Relaxed structures from a DFT study of the aqueous equilibrium [FeF2(H2O)4] ⇌ [FeF2(OH)(H2O)3]⁻ + H⁺

They can include metastable forms and fragments. Learned potentials proposed many of the starting structures.

A dissolved species (2 F, 1 Fe, 8 H and 4 O atoms, quintet), relaxed in B3LYP-D4 in a continuum of water:
15
pbc="F F F"
Fe -0.164 -0.022 0.052
F -1.811 0.738 0.747
F 1.576 -0.605 -0.598
O -0.001 1.802 -1.337
O -0.401 -1.859 1.334
O 0.941 1.003 1.791
O -1.257 -1.091 -1.598
H -0.079 2.648 -0.868
H 0.868 1.838 -1.767
H -0.369 -2.699 0.849
H 0.271 -1.948 2.029
H 0.683 1.931 1.906
H 1.896 1.034 1.618
H -1.09 -0.731 -2.484
H -1.062 -2.039 -1.674

A dissolved species (2 F, 1 Fe, 6 H and 3 O atoms, quintet), relaxed in B3LYP-D4 in a continuum of water:
12
pbc="F F F"
Fe 0.374 0.545 0.01
F 1.638 0.647 -1.417
F -0.402 1.305 1.585
O -0.663 -1.316 -0.315
O -1.146 1.651 -1.249
O 1.914 -0.479 1.314
H -1.35 1.218 -2.093
H -1.612 -1.277 -0.516
H 2.253 -1.315 0.953
H -0.562 -2.019 0.348
H 1.563 -0.711 2.189
H -2.006 1.75 -0.808

A dissolved species (2 F, 1 Fe, 4 H and 2 O atoms, quintet), relaxed in B3LYP-D4 in a continuum of water:
9
pbc="F F F"
Fe -0.457 0.853 -0.246
F -2.331 0.719 -0.116
F 0.796 2.18 -0.711
O 0.29 -0.005 1.562
O 0.18 -0.891 -1.301
H -0.228 -1.092 -2.159
H 1.034 -0.625 1.492
H 0.513 0.593 2.294
H 0.203 -1.732 -0.816

A dissolved species (2 F, 1 Fe, 8 H and 4 O atoms, quintet), relaxed in B3LYP-D4 in a continuum of water:
15
pbc="F F F"
Fe -0.166 0.01 0.032
F 1.57 0.847 -0.241
F -1.809 -0.994 0.285
O -0.69 1.425 1.704
O 0.824 -1.366 1.585
O 0.327 -1.378 -1.738
O -1.17 1.411 -1.42
H -0.094 1.368 2.468
H -0.693 2.364 1.46
H 1.792 -1.303 1.536
H 0.632 -2.305 1.438
H 1.279 -1.381 -1.93
H 0.108 -2.308 -1.567
H -0.99 2.352 -1.267
H -0.921 1.257 -2.345

A dissolved species with 12 outer waters (2 F, 1 Fe, 32 H and 16 O atoms, quintet), relaxed in B3LYP-D4 in a continuum of water:
51
pbc="F F F"
Fe -0.092 0.114 -0.231
F 1.954 0.388 -0.24
F -2.082 -0.178 -0.228
O -0.298 1.555 1.401
O 0.316 -1.625 1.027
O -0.003 -1.283 -1.98
O -0.25 1.8 -1.67
H 0.183 1.355 2.238
H 0.006 2.441 1.104
H 0.073 -1.666 1.98
H -0.019 -2.445 0.606
H 0.914 -1.309 -2.329
H -0.213 -2.186 -1.661
H -0.177 2.654 -1.193
H -1.042 1.863 -2.267
O 1.948 1.958 -3.422
H 2.33 1.063 -3.322
H 1.13 1.911 -2.876
O 1.092 0.776 3.63
H 1.941 0.558 3.158
H 1.323 1.379 4.353
O -0.852 -3.546 -0.57
H -1.742 -3.331 -0.179
H -0.788 -4.511 -0.61
O 2.921 2.817 -0.844
H 2.633 1.926 -0.534
H 2.763 2.752 -1.809
O 3.201 0.158 2.081
H 3.487 -0.761 2.193
H 2.756 0.187 1.197
O -3.451 -0.383 -2.453
H -4.39 -0.327 -2.222
H -2.965 -0.33 -1.589
O 2.65 -0.671 -2.556
H 3.441 -1.229 -2.566
H 2.57 -0.32 -1.636
O 0.552 3.809 0.053
H 1.481 3.623 -0.245
H 0.472 4.77 0.143
O -0.251 -1.568 3.721
H 0.209 -0.699 3.844
H 0.262 -2.211 4.234
O -3.085 -2.514 0.543
H -3.028 -2.517 1.526
H -2.756 -1.619 0.286
O -2.357 1.927 -3.353
H -2.828 1.084 -3.127
H -2.05 1.811 -4.265
O -2.894 -2.305 3.316
H -3.021 -3.12 3.825
H -1.973 -2.022 3.518

A dissolved species (2 F, 1 Fe, 1 H and 1 O atoms, charge -1, quintet), relaxed in B3LYP-D4 in a continuum of water:
5
pbc="F F F"
Fe -0.25 0.353 0.168
F -1.926 0.681 0.968
F 0.837 1.877 -0.054
O 0.234 -1.402 -0.336
H 1.105 -1.509 -0.746

A dissolved species (2 F, 1 Fe, 3 H and 2 O atoms, charge -1, quintet), relaxed in B3LYP-D4 in a continuum of water:
8
pbc="F F F"
Fe -0.462 -0.657 0.001
F -2.004 0.443 -0.649
F -1.024 -1.282 1.732
O 0.53 -1.572 -1.368
O 0.706 1.119 0.507
H 0.183 1.923 0.658
H 0.757 -1.035 -2.141
H 1.315 1.062 1.261

A dissolved species (2 F, 1 Fe, 3 H and 2 O atoms, charge -1, quintet), relaxed in B3LYP-D4 in a continuum of water:
8
pbc="F F F"
Fe 0.193 0.082 -0.732
F -0.247 -0.774 -2.427
F 0.048 1.962 -1.172
O 1.263 -1.138 0.321
O -1.142 0.487 1.005
H -0.856 1.238 1.552
H 1.959 -1.599 -0.168
H -1.217 -0.259 1.622

A dissolved species (2 F, 1 Fe, 3 H and 2 O atoms, charge -1, quintet), relaxed in B3LYP-D4 in a continuum of water:
8
pbc="F F F"
Fe -0.718 -0.146 -0.032
F -1.633 -0.191 -1.722
F -0.687 -2.053 0.585
O 1.357 -0.245 -0.7
O -0.702 1.105 1.434
H 1.938 -0.831 -0.188
H -1.402 1.773 1.418
H 1.847 0.587 -0.795

A dissolved species (2 F, 1 Fe, 3 H and 2 O atoms, charge -1, quintet), relaxed in B3LYP-D4 in a continuum of water:
8
pbc="F F F"
Fe -0.779 -0.241 -0.265
F -1.872 -1.678 0.401
F 0.04 -0.998 -1.927
O 1.094 -0.519 0.827
O -1.15 1.646 -0.259
H -0.482 2.199 -0.689
H 1.9 -0.432 0.293
H 1.248 0.022 1.618

A dissolved species (2 F, 1 Fe, 3 H and 2 O atoms, charge -1, quintet), relaxed in B3LYP-D4 in a continuum of water:
8
pbc="F F F"
Fe 0.497 0.389 -0.568
F 0.031 1.79 -1.813
F 0.556 -1.237 -1.725
O 1.682 0.568 0.934
O -1.426 -0.237 0.268
H 1.898 -0.254 1.397
H -1.53 -1.193 0.406
H -1.708 0.175 1.1

A dissolved species (2 F, 1 Fe, 3 H and 2 O atoms, charge -1, quintet), relaxed in B3LYP-D4 in a continuum of water:
8
pbc="F F F"
Fe 0.501 -0.241 0.518
F 0.182 -2.119 0.854
F 1.127 0.388 2.256
O -1.568 -0.114 -0.288
O 1.175 0.936 -0.864
H 2.122 1.126 -0.817
H -1.743 -0.734 -1.016
H -1.798 0.76 -0.643

A dissolved species (2 F, 1 Fe, 3 H and 2 O atoms, charge -1, quintet), relaxed in B3LYP-D4 in a continuum of water:
8
pbc="F F F"
Fe 0.042 -0.174 0.64
F -0.112 -2.097 0.639
F -0.967 1.417 1.078
O -1.087 -0.193 -1.28
O 1.851 0.118 1.306
H -0.724 -0.783 -1.96
H 2.155 1.036 1.286
H -1.158 0.675 -1.709

A dissolved species with 12 outer waters (2 F, 1 Fe, 25 H and 13 O atoms, charge -1, quintet), relaxed in B3LYP-D4 in a continuum of water:
41
pbc="F F F"
Fe 0.901 1.367 0.047
F 0.414 2.043 1.901
F 1.602 2.991 -0.751
O 1.351 -0.509 0.093
H 2.213 -0.826 -0.245
O -2.088 -2.395 0.17
H -1.358 -2.34 0.844
H -2.546 -3.232 0.336
O 0.553 4.115 -2.965
H 0.982 3.715 -2.177
H -0.39 3.86 -2.861
O -2.849 0.222 0.854
H -2.758 -0.727 0.611
H -2.376 0.291 1.716
O -2.063 3.18 -2.462
H -1.747 2.458 -1.87
H -2.545 3.787 -1.88
O 3.596 -1.665 -1.237
H 2.995 -2.118 -1.878
H 4.01 -2.383 -0.736
O -1.183 0.374 3.047
H -0.562 1.073 2.696
H -1.372 0.607 3.967
O -1.039 1.139 -0.881
H -1.737 0.869 -0.213
H -0.949 0.343 -1.453
O -0.037 -1.886 1.875
H 0.548 -1.401 1.218
H -0.432 -1.168 2.419
O 1.757 -2.748 -3.019
H 0.929 -2.371 -2.63
H 1.661 -3.709 -2.938
O -0.311 -1.426 -1.791
H -0.997 -1.919 -1.293
H 0.332 -1.141 -1.077
O 0.615 4.66 1.246
H 1.022 4.361 0.409
H 0.452 3.797 1.687
O 1.407 -3.685 3.356
H 0.876 -3.045 2.819
H 1.125 -4.558 3.046

A dissolved species with 12 outer waters (2 F, 1 Fe, 25 H and 13 O atoms, charge -1, quintet), relaxed in B3LYP-D4 in a continuum of water:
41
pbc="F F F"
Fe -0.079 0.259 0.8
F -0.697 0.49 2.74
F -0.139 2.134 0.136
O 0.283 -1.595 0.212
H 1.218 -1.758 0.006
O -0.975 -3.299 1.817
H -1.376 -3.97 1.244
H -0.456 -2.703 1.199
O 2.081 0.498 1.372
H 2.313 1.449 1.285
H 2.587 0.024 0.668
O -1.438 -1.975 -1.69
H -1.843 -2.851 -1.595
H -0.711 -1.927 -0.983
O 2.068 -0.017 -2.89
H 1.574 0.818 -2.701
H 1.393 -0.629 -3.268
O 2.097 3.266 1.029
H 2.603 3.593 0.27
H 1.224 2.994 0.656
O -2.235 -0.058 0.179
H -2.203 -0.714 -0.554
H -2.613 -0.538 0.957
O 3.118 -1.029 -0.628
H 4.066 -1.168 -0.766
H 2.768 -0.658 -1.485
O 0.638 2.291 -2.384
H 0.332 2.265 -1.443
H 1.192 3.083 -2.445
O -2.695 -1.252 2.614
H -1.994 -0.592 2.837
H -2.178 -2.061 2.391
O 0.107 -1.688 -3.926
H 0.452 -2.562 -4.166
H -0.487 -1.851 -3.15
O 0.723 2.174 4.165
H 0.306 2.218 5.037
H 0.172 1.528 3.652
O -3.567 2.295 -0.446
H -4.505 2.068 -0.523
H -3.123 1.445 -0.226

A dissolved species with 12 outer waters (2 F, 1 Fe, 27 H and 14 O atoms, charge -1, quintet), relaxed in B3LYP-D4 in a continuum of water:
44
pbc="F F F"
Fe 0.464 -1.303 0.009
F -0.811 -1.231 -1.552
F -0.545 -2.386 1.264
O 2.249 -1.374 -0.76
O 0.568 0.494 1.141
H -0.289 0.794 1.546
H 2.407 -0.673 -1.423
H 1.237 0.424 1.879
O -3.288 -0.481 -0.928
H -2.385 -0.769 -1.209
H -3.198 0.489 -0.775
O 2.945 -3.767 -1.693
H 3.856 -3.901 -1.393
H 2.697 -2.858 -1.352
O 4.038 -1.164 1.165
H 4.783 -0.649 0.824
H 3.385 -1.228 0.399
O 2.418 0.777 -2.649
H 3.018 0.971 -3.384
H 1.507 0.702 -3.042
O -0.783 2.922 -1.906
H -0.784 3.805 -2.307
H 0.076 2.851 -1.407
O -2.895 -1.264 1.673
H -3.147 -1.035 0.741
H -2.034 -1.747 1.572
O -4.804 -2.716 3.009
H -5.075 -2.164 3.757
H -4.119 -2.182 2.537
O -2.918 2.203 -0.287
H -2.532 1.989 0.59
H -2.159 2.504 -0.839
O 1.537 2.443 -0.595
H 1.976 1.916 -1.3
H 1.216 1.769 0.048
O 2.509 0.169 2.958
H 3.148 -0.287 2.345
H 2.939 1.003 3.2
O -1.85 1.192 2.101
H -2.294 0.301 2.083
H -1.942 1.527 3.005
O -0.189 0.595 -3.369
H -0.452 -0.1 -2.717
H -0.481 1.438 -2.958

A dissolved species with 12 outer waters (2 F, 1 Fe, 27 H and 14 O atoms, charge -1, quintet), relaxed in B3LYP-D4 in a continuum of water:
44
pbc="F F F"
Fe 0.417 -1.595 -0.785
F -0.93 -0.872 -2.117
F -0.666 -2.302 0.679
O 1.938 -2.493 -1.595
O 1.217 0.204 -0.081
H 0.598 0.968 0.064
H 2.355 -2.033 -2.339
H 1.748 0.069 0.747
O 2.655 -0.569 2.069
H 1.877 -0.968 2.531
H 3.06 -1.315 1.565
O 0.339 1.094 -3.353
H 0.097 1.046 -4.29
H -0.162 0.356 -2.919
O 0.334 -1.64 3.111
H -0.018 -1.957 2.249
H -0.265 -0.898 3.345
O -2.601 0.781 -0.865
H -2.056 0.138 -1.383
H -1.914 1.34 -0.424
O 1.729 -5.142 -1.904
H 2.423 -5.513 -1.34
H 1.822 -4.154 -1.802
O -2.796 -0.819 1.392
H -2.063 -1.429 1.146
H -2.861 -0.223 0.607
O -3.072 2.93 -2.642
H -3.024 2.137 -2.062
H -2.164 3.291 -2.589
O -0.846 3.011 2.768
H -1.095 2.102 3.072
H -0.009 3.206 3.218
O -1.561 0.443 3.433
H -2.122 0.373 4.221
H -2.088 0.031 2.693
O 3.641 -2.634 0.486
H 3.061 -2.582 -0.327
H 4.542 -2.485 0.165
O -0.529 2.215 0.181
H -0.383 2.895 -0.513
H -0.602 2.651 1.065
O -0.303 3.495 -2.236
H 0.292 4.189 -2.556
H -0.014 2.657 -2.684

A dissolved species with 12 outer waters (2 F, 1 Fe, 31 H and 16 O atoms, charge -1, quintet), relaxed in B3LYP-D4 in a continuum of water:
50
pbc="F F F"
Fe 0.375 -0.037 0.035
F 0.676 -0.512 1.982
F -0.997 -1.662 -0.296
O 0.171 0.822 -1.782
O -1.433 1.1 0.812
O 2.038 -1.371 -0.525
O 1.913 1.71 0.456
H 0.189 0.217 -2.54
H -1.823 1.675 0.125
H -1.229 1.636 1.603
H 2.9 -0.899 -0.49
H 1.958 -1.772 -1.422
H 1.855 2.282 1.26
H 1.861 2.323 -0.316
O -0.256 1.585 3.319
H -0.792 1.223 4.059
H 0.14 0.788 2.886
O -2.942 -2.07 1.407
H -3.486 -1.268 1.416
H -2.231 -1.887 0.737
O -2.248 1.772 -1.752
H -2.342 2.544 -2.328
H -1.283 1.468 -1.84
O -1.72 0.114 5.184
H -2.676 0.267 5.133
H -1.552 -0.663 4.588
O -0.447 -1.118 -4.028
H -1.289 -1.129 -3.501
H -0.706 -1.227 -4.955
O 1.528 3.025 -1.932
H 1.009 2.157 -2.009
H 2.301 2.918 -2.506
O 4.186 0.28 0.002
H 3.446 0.904 0.213
H 4.652 0.685 -0.744
O -1.065 -1.893 3.454
H -1.806 -2.007 2.815
H -0.376 -1.43 2.917
O 1.555 -2.587 -2.938
H 2.242 -2.786 -3.591
H 0.852 -2.078 -3.418
O -2.576 -1.016 -2.329
H -2.664 -0.046 -2.225
H -2.02 -1.281 -1.554
O 1.758 3.264 2.735
H 1.416 4.147 2.529
H 0.985 2.764 3.098
O -0.117 -4.026 -1.144
H -0.462 -3.173 -0.786
H 0.531 -3.73 -1.814

A dissolved species with 12 outer waters (2 F, 1 Fe, 31 H and 16 O atoms, charge -1, quintet), relaxed in B3LYP-D4 in a continuum of water:
50
pbc="F F F"
Fe 0.51 -0.166 -0.769
F 1.498 -0.792 0.873
F -0.516 -1.996 -0.984
O -0.344 0.802 -2.315
O -1.133 0.703 0.604
O 2.181 -1.023 -2.038
O 1.704 1.833 -0.509
H -1.132 0.392 -2.715
H -1.609 1.322 0.027
H -0.821 1.254 1.369
H 2.117 -0.509 -2.883
H 1.995 -1.943 -2.281
H 1.956 1.889 0.443
H 1.008 2.515 -0.666
O -2.839 -0.874 2.088
H -3.77 -0.672 1.91
H -2.319 -0.294 1.479
O -0.478 3.238 -1.425
H -0.266 3.86 -2.136
H -0.52 2.324 -1.865
O -0.372 1.992 2.873
H -0.726 2.877 3.045
H -0.827 1.377 3.514
O -2.554 -0.553 -3.715
H -2.569 -0.225 -4.627
H -1.952 -1.337 -3.737
O -1.616 0.157 4.391
H -2.134 -0.25 3.661
H -0.92 -0.513 4.607
O 2.247 1.389 2.164
H 2.04 0.495 1.797
H 1.386 1.682 2.534
O -0.791 -2.653 -3.46
H -0.635 -2.429 -2.498
H 0.035 -2.421 -3.91
O 0.729 -2.77 2.431
H -0.136 -3.011 2.02
H 1.056 -2.034 1.853
O 1.671 0.749 -4.044
H 2.297 1.411 -3.678
H 0.853 0.837 -3.465
O -1.641 -3.194 1.051
H -2.178 -2.475 1.448
H -1.243 -2.77 0.244
O 0.383 -1.665 4.869
H 0.504 -2.108 3.984
H 0.138 -2.378 5.478
O 3.432 2.383 -2.571
H 3.423 3.344 -2.7
H 2.879 2.229 -1.767
